Relaxed point defects in MgCdSe2 (P-4m2)

Each is one defect in a periodic cell, named by the atoms that it adds and removes. Nearby atoms may have rearranged, and its site needn't be the most stable one. Unless it was free, the lattice is the bulk crystal's, which may come from another functional.

One Cd vacancy (Cd15Mg16Se32), relaxed in r2SCAN+rVV10:
63
Lattice="-8.5251 -8.5251 0 8.5251 -8.5251 0 0 25.5753 11.9636" pbc="T T T"
Mg -4.255 -12.749 0.006
Mg -0.008 -8.563 0.006
Mg 4.27 -8.563 0.006
Mg -0.008 -4.224 0.006
Se 0.082 -10.69 1.421
Se -7.607 -6.394 1.387
Se -5.181 -6.394 1.387
Se -0.021 -6.394 1.424
Se 4.283 -6.394 1.424
Se -4.344 -2.165 1.421
Se 0.082 -2.098 1.421
Se 4.181 -2.098 1.421
Cd -2.131 -2.131 2.823
Cd 6.394 -2.131 2.823
Cd 2.131 -6.394 3.011
Cd -6.394 -2.266 3.161
Cd 2.131 -1.997 3.161
Cd -1.779 -6.394 3.337
Cd -2.484 2.131 3.337
Se -2.154 -4.17 4.547
Se -2.109 -0.092 4.547
Se 6.371 -0.092 4.547
Se 2.131 0.196 4.49
Se 2.131 4.067 4.49
Se -2.109 4.355 4.547
Se 2.131 -4.257 4.574
Se -6.394 -0.005 4.574
Mg 0.099 0.032 5.939
Mg 4.164 0.032 5.939
Mg 0.099 4.23 5.939
Mg 4.164 4.23 5.939
Mg -4.255 4.322 6.009
Mg 8.517 4.322 6.009
Mg -0.008 8.466 6.009
Mg 4.27 8.466 6.009
Se -0.039 2.131 7.434
Se -0.071 6.333 7.424
Se 4.334 6.333 7.424
Se -4.192 6.455 7.424
Se -4.223 10.656 7.434
Se -0.052 10.656 7.352
Se 4.315 10.656 7.352
Se -0.071 14.98 7.424
Cd 2.131 10.656 8.843
Cd 2.131 6.257 8.852
Cd -6.394 10.656 8.927
Cd 2.131 15.056 8.852
Cd -2.119 10.656 9.011
Cd 6.382 10.656 9.011
Cd -2.131 6.394 9.096
Cd -2.131 14.919 9.096
Se 2.131 8.453 10.291
Se 2.131 12.859 10.291
Se -6.394 12.753 10.546
Se 2.131 17.085 10.546
Se -2.05 8.563 10.644
Se -2.05 12.75 10.644
Se 6.313 12.75 10.644
Se -2.212 17.088 10.644
Mg 0.201 12.761 11.932
Mg 4.062 12.761 11.932
Mg -8.324 17.077 11.932
Mg -4.463 17.077 11.932
